Relaxed structures from a DFT study of the reaction SiCl3CH3(g) → SiCl2CH3* + Cl* (dissociative adsorption) at two neighbouring atoms of a step's edge (bare Si and bare Si) on otherwise H-covered 4H-SiC(000-1) with bilayer steps

They can include metastable forms and reference structures, such as a clean host or a free molecule. Learned potentials proposed many of the starting structures, and made any amorphous part.

A slab (C81Cl3H73Si81), relaxed in r2SCAN+rVV10 with the first 96 atoms held:
238
Lattice="12.2996 0 0 0 21.3035 0 0 0 25" pbc="T T F"
H 0 0 6
H 3.075 0 6
H 6.15 0 6
H 9.225 0 6
H 1.537 2.663 6
H 4.612 2.663 6
H 7.687 2.663 6
H 10.762 2.663 6
H 0 5.326 6
H 3.075 5.326 6
H 6.15 5.326 6
H 9.225 5.326 6
H 1.537 7.989 6
H 4.612 7.989 6
H 7.687 7.989 6
H 10.762 7.989 6
H 0 10.652 6
H 3.075 10.652 6
H 6.15 10.652 6
H 9.225 10.652 6
H 1.537 13.315 6
H 4.612 13.315 6
H 7.687 13.315 6
H 10.762 13.315 6
H 0 15.978 6
H 3.075 15.978 6
H 6.15 15.978 6
H 9.225 15.978 6
H 1.537 18.641 6
H 4.612 18.641 6
H 7.687 18.641 6
H 10.762 18.641 6
Si 0 0 7.49
Si 3.075 0 7.49
Si 6.15 0 7.49
Si 9.225 0 7.49
Si 1.537 2.663 7.49
Si 4.612 2.663 7.49
Si 7.687 2.663 7.49
Si 10.762 2.663 7.49
Si 0 5.326 7.49
Si 3.075 5.326 7.49
Si 6.15 5.326 7.49
Si 9.225 5.326 7.49
Si 1.537 7.989 7.49
Si 4.612 7.989 7.49
Si 7.687 7.989 7.49
Si 10.762 7.989 7.49
Si 0 10.652 7.49
Si 3.075 10.652 7.49
Si 6.15 10.652 7.49
Si 9.225 10.652 7.49
Si 1.537 13.315 7.49
Si 4.612 13.315 7.49
Si 7.687 13.315 7.49
Si 10.762 13.315 7.49
Si 0 15.978 7.49
Si 3.075 15.978 7.49
Si 6.15 15.978 7.49
Si 9.225 15.978 7.49
Si 1.537 18.641 7.49
Si 4.612 18.641 7.49
Si 7.687 18.641 7.49
Si 10.762 18.641 7.49
C 0 1.775 8.117
C 3.075 1.775 8.117
C 6.15 1.775 8.117
C 9.225 1.775 8.117
C 1.537 4.438 8.117
C 4.612 4.438 8.117
C 7.687 4.438 8.117
C 10.762 4.438 8.117
C 0 7.101 8.117
C 3.075 7.101 8.117
C 6.15 7.101 8.117
C 9.225 7.101 8.117
C 1.537 9.764 8.117
C 4.612 9.764 8.117
C 7.687 9.764 8.117
C 10.762 9.764 8.117
C 0 12.427 8.117
C 3.075 12.427 8.117
C 6.15 12.427 8.117
C 9.225 12.427 8.117
C 1.537 15.09 8.117
C 4.612 15.09 8.117
C 7.687 15.09 8.117
C 10.762 15.09 8.117
C 0 17.753 8.117
C 3.075 17.753 8.117
C 6.15 17.753 8.117
C 9.225 17.753 8.117
C 1.537 20.416 8.117
C 4.612 20.416 8.117
C 7.687 20.416 8.117
C 10.762 20.416 8.117
Si -0.001 1.778 10.003
Si 3.075 1.776 9.999
Si 6.15 1.779 10.003
Si 9.225 1.779 10.003
Si 1.536 4.437 9.999
Si 4.613 4.435 9.995
Si 7.691 4.439 9.995
Si 10.762 4.442 9.999
Si 3.073 7.095 10.001
Si 6.154 7.092 10.001
Si 9.228 7.104 9.996
Si 12.296 7.109 9.998
Si 1.538 9.759 10.009
Si 4.606 9.75 10.019
Si 7.693 9.761 10.002
Si 10.76 9.77 9.993
Si 0 12.425 9.998
Si 3.074 12.424 9.997
Si 6.149 12.424 9.996
Si 9.225 12.428 9.997
Si 1.538 15.091 10.008
Si 4.612 15.091 10.008
Si 7.686 15.092 10.008
Si 10.762 15.092 10.008
Si 0 17.748 10.013
Si 3.075 17.748 10.014
Si 6.149 17.748 10.013
Si 9.225 17.748 10.013
Si 1.537 20.422 9.986
Si 4.613 20.423 9.986
Si 7.687 20.423 9.986
Si 10.762 20.422 9.986
C 1.537 0.888 10.59
C 4.612 0.889 10.59
C 7.688 0.889 10.591
C 10.762 0.888 10.591
C 3.075 3.55 10.585
C -0.001 3.554 10.593
C 6.151 3.555 10.591
C 9.226 3.554 10.591
C 1.533 6.214 10.584
C 4.609 6.21 10.569
C 7.697 6.211 10.567
C 10.763 6.218 10.581
C 9.227 8.877 10.629
C 12.295 8.889 10.609
C 1.539 11.534 10.63
C 4.611 11.531 10.626
C 7.687 11.537 10.627
C 10.761 11.54 10.628
C 0 14.197 10.628
C 3.075 14.195 10.628
C 6.149 14.196 10.627
C 9.224 14.199 10.628
C 0 19.537 10.567
C 3.075 19.538 10.567
C 6.15 19.538 10.567
C 9.225 19.538 10.567
C 3.07 8.846 10.687
C 6.154 8.863 10.657
C 1.538 16.868 10.663
C 4.612 16.868 10.663
C 7.686 16.869 10.663
C 10.762 16.869 10.663
H 1.539 0.884 11.692
H 4.61 0.885 11.692
H 7.688 0.883 11.692
H 10.762 0.883 11.692
H 3.083 3.538 11.684
H 0 3.558 11.694
H 6.152 3.562 11.693
H 9.223 3.559 11.692
H 1.516 6.198 11.684
H 4.612 6.198 11.665
H 7.71 6.19 11.662
H 10.761 6.202 11.681
H 0 19.584 11.66
H 3.075 19.585 11.661
H 6.15 19.585 11.661
H 9.225 19.585 11.66
Si 6.165 8.933 12.525
Si 9.233 8.88 12.51
Si 12.279 8.883 12.48
Si 1.533 11.525 12.519
Si 4.609 11.532 12.512
Si 7.692 11.54 12.515
Si 10.761 11.532 12.519
Si 0 14.184 12.516
Si 3.073 14.179 12.517
Si 6.149 14.183 12.516
Si 9.225 14.188 12.516
Si 3.061 8.857 12.605
Si 4.611 16.849 12.565
Si 1.538 16.85 12.564
Si 7.686 16.852 12.564
Si 10.762 16.853 12.564
H 12.224 7.466 12.898
H 9.246 7.485 13.037
C 1.509 9.75 13.132
C 4.623 9.756 13.132
C 7.7 9.764 13.12
C 10.76 9.758 13.114
C -0.001 12.411 13.115
C 3.072 12.402 13.116
C 6.148 12.408 13.112
C 9.226 12.416 13.116
C 1.538 15.058 13.115
C 4.611 15.056 13.115
C 7.686 15.06 13.114
C 10.763 15.062 13.114
C 0.001 17.609 13.312
C 3.075 17.607 13.313
C 6.148 17.608 13.313
C 9.224 17.61 13.312
H 0.003 18.7 13.303
H 3.076 18.698 13.303
H 6.146 18.698 13.303
H 9.223 18.701 13.303
H 2.642 4.727 13.432
H 4.39 5.05 13.493
Cl 6.247 7.054 13.49
C 3.441 5.208 14.001
Si 2.986 7.004 14.231
H 10.777 9.742 14.213
H 1.448 9.764 14.23
H 4.666 9.789 14.227
H 7.696 9.761 14.218
H 0 12.413 14.215
H 3.077 12.404 14.216
H 6.146 12.411 14.213
H 9.223 12.419 14.216
H 1.537 15.045 14.215
H 4.612 15.043 14.215
H 7.686 15.047 14.215
H 10.763 15.048 14.214
H 0 17.307 14.368
H 3.075 17.305 14.369
H 6.149 17.305 14.369
H 9.224 17.307 14.368
H 3.479 4.74 14.987
Cl 1.095 6.808 15.108
Cl 4.021 7.79 15.87

A slab (C81Cl3H73Si81), relaxed in r2SCAN+rVV10 with the first 96 atoms held:
238
Lattice="12.2996 0 0 0 21.3035 0 0 0 25" pbc="T T F"
H 0 0 6
H 3.075 0 6
H 6.15 0 6
H 9.225 0 6
H 1.537 2.663 6
H 4.612 2.663 6
H 7.687 2.663 6
H 10.762 2.663 6
H 0 5.326 6
H 3.075 5.326 6
H 6.15 5.326 6
H 9.225 5.326 6
H 1.537 7.989 6
H 4.612 7.989 6
H 7.687 7.989 6
H 10.762 7.989 6
H 0 10.652 6
H 3.075 10.652 6
H 6.15 10.652 6
H 9.225 10.652 6
H 1.537 13.315 6
H 4.612 13.315 6
H 7.687 13.315 6
H 10.762 13.315 6
H 0 15.978 6
H 3.075 15.978 6
H 6.15 15.978 6
H 9.225 15.978 6
H 1.537 18.641 6
H 4.612 18.641 6
H 7.687 18.641 6
H 10.762 18.641 6
Si 0 0 7.49
Si 3.075 0 7.49
Si 6.15 0 7.49
Si 9.225 0 7.49
Si 1.537 2.663 7.49
Si 4.612 2.663 7.49
Si 7.687 2.663 7.49
Si 10.762 2.663 7.49
Si 0 5.326 7.49
Si 3.075 5.326 7.49
Si 6.15 5.326 7.49
Si 9.225 5.326 7.49
Si 1.537 7.989 7.49
Si 4.612 7.989 7.49
Si 7.687 7.989 7.49
Si 10.762 7.989 7.49
Si 0 10.652 7.49
Si 3.075 10.652 7.49
Si 6.15 10.652 7.49
Si 9.225 10.652 7.49
Si 1.537 13.315 7.49
Si 4.612 13.315 7.49
Si 7.687 13.315 7.49
Si 10.762 13.315 7.49
Si 0 15.978 7.49
Si 3.075 15.978 7.49
Si 6.15 15.978 7.49
Si 9.225 15.978 7.49
Si 1.537 18.641 7.49
Si 4.612 18.641 7.49
Si 7.687 18.641 7.49
Si 10.762 18.641 7.49
C 0 1.775 8.117
C 3.075 1.775 8.117
C 6.15 1.775 8.117
C 9.225 1.775 8.117
C 1.537 4.438 8.117
C 4.612 4.438 8.117
C 7.687 4.438 8.117
C 10.762 4.438 8.117
C 0 7.101 8.117
C 3.075 7.101 8.117
C 6.15 7.101 8.117
C 9.225 7.101 8.117
C 1.537 9.764 8.117
C 4.612 9.764 8.117
C 7.687 9.764 8.117
C 10.762 9.764 8.117
C 0 12.427 8.117
C 3.075 12.427 8.117
C 6.15 12.427 8.117
C 9.225 12.427 8.117
C 1.537 15.09 8.117
C 4.612 15.09 8.117
C 7.687 15.09 8.117
C 10.762 15.09 8.117
C 0 17.753 8.117
C 3.075 17.753 8.117
C 6.15 17.753 8.117
C 9.225 17.753 8.117
C 1.537 20.416 8.117
C 4.612 20.416 8.117
C 7.687 20.416 8.117
C 10.762 20.416 8.117
Si 0 1.779 10.002
Si 3.075 1.779 10.002
Si 6.15 1.78 10.002
Si 9.224 1.78 10.002
Si 1.537 4.442 9.999
Si 4.613 4.442 9.999
Si 7.687 4.443 10.001
Si 10.762 4.441 9.999
Si 0 7.103 10.001
Si 3.074 7.105 10
Si 6.152 7.106 9.999
Si 9.224 7.104 9.999
Si 1.534 9.763 9.998
Si 4.613 9.765 9.996
Si 7.691 9.763 9.998
Si 10.762 9.76 10
Si -0.001 12.422 9.999
Si 3.074 12.42 9.999
Si 6.151 12.42 9.999
Si 9.226 12.422 9.999
Si 1.537 15.088 10.008
Si 4.612 15.087 10.008
Si 7.687 15.088 10.008
Si 10.762 15.088 10.008
Si 0 17.746 10.014
Si 3.075 17.746 10.014
Si 6.15 17.746 10.014
Si 9.225 17.746 10.014
Si 1.537 20.422 9.986
Si 4.612 20.422 9.986
Si 7.687 20.423 9.986
Si 10.762 20.422 9.986
C 1.537 0.889 10.591
C 4.612 0.889 10.591
C 7.687 0.889 10.591
C 10.762 0.889 10.591
C 0 3.555 10.592
C 3.075 3.555 10.592
C 6.149 3.555 10.591
C 9.224 3.555 10.592
C 1.539 6.217 10.584
C 4.613 6.22 10.582
C 7.686 6.22 10.581
C 10.762 6.216 10.583
C 0 8.873 10.633
C 3.074 8.881 10.622
C 6.151 8.881 10.621
C 9.225 8.874 10.632
C 1.536 11.532 10.632
C 4.612 11.531 10.634
C 7.688 11.533 10.631
C 10.762 11.532 10.631
C 0 14.194 10.629
C 3.075 14.192 10.629
C 6.15 14.192 10.629
C 9.225 14.194 10.629
C 0 19.536 10.567
C 3.075 19.536 10.568
C 6.15 19.536 10.568
C 9.224 19.536 10.568
C 1.538 16.865 10.664
C 4.612 16.864 10.664
C 7.687 16.865 10.664
C 10.762 16.866 10.664
H 1.537 0.883 11.692
H 4.613 0.885 11.693
H 7.687 0.886 11.692
H 10.761 0.884 11.692
H 3.074 3.557 11.693
H 6.15 3.557 11.691
H 9.227 3.557 11.693
H 12.298 3.559 11.693
H 1.545 6.21 11.685
H 4.615 6.216 11.684
H 7.681 6.214 11.681
H 10.76 6.199 11.682
H 0 19.583 11.661
H 3.075 19.583 11.661
H 6.15 19.583 11.662
H 9.225 19.584 11.662
Si 3.065 8.869 12.501
Si 6.162 8.867 12.499
Si 9.229 8.86 12.514
Si 12.293 8.862 12.513
Si 1.537 11.514 12.521
Si 4.613 11.506 12.52
Si 7.688 11.513 12.52
Si 10.762 11.514 12.521
Si 0 14.171 12.517
Si 3.076 14.167 12.517
Si 6.149 14.168 12.517
Si 9.225 14.171 12.517
Si 1.538 16.839 12.565
Si 4.612 16.838 12.565
Si 7.687 16.839 12.565
Si 10.762 16.841 12.565
H 9.234 7.459 13.035
H 12.289 7.46 13.037
C 1.528 9.729 13.128
C 4.614 9.71 13.133
C 7.696 9.73 13.126
C 10.761 9.735 13.121
C -0.001 12.396 13.118
C 3.076 12.388 13.12
C 6.15 12.389 13.12
C 9.225 12.396 13.118
C 1.539 15.045 13.115
C 4.612 15.044 13.116
C 7.686 15.045 13.115
C 10.762 15.048 13.115
C 0.001 17.596 13.314
C 3.075 17.595 13.314
C 6.149 17.595 13.314
C 9.224 17.597 13.314
H 0.003 18.687 13.302
H 3.076 18.686 13.302
H 6.148 18.686 13.302
H 9.222 18.687 13.302
H 4.577 6.511 13.947
Cl 7.514 4.71 14.083
H 1.53 9.733 14.226
H 4.618 9.721 14.231
H 7.691 9.729 14.224
H 10.761 9.734 14.221
H -0.001 12.405 14.219
H 3.075 12.401 14.22
H 6.151 12.4 14.22
H 9.224 12.404 14.218
H 1.538 15.034 14.216
H 4.612 15.033 14.217
H 7.687 15.034 14.216
H 10.762 15.036 14.216
H 4.182 4.824 14.356
H 0 17.296 14.37
H 3.075 17.295 14.371
H 6.15 17.295 14.371
H 9.224 17.296 14.37
C 4.559 5.769 14.752
Si 6.243 5.549 15.445
H 3.879 6.121 15.529
Cl 7.029 7.337 16.045
Cl 6.192 4.314 17.073
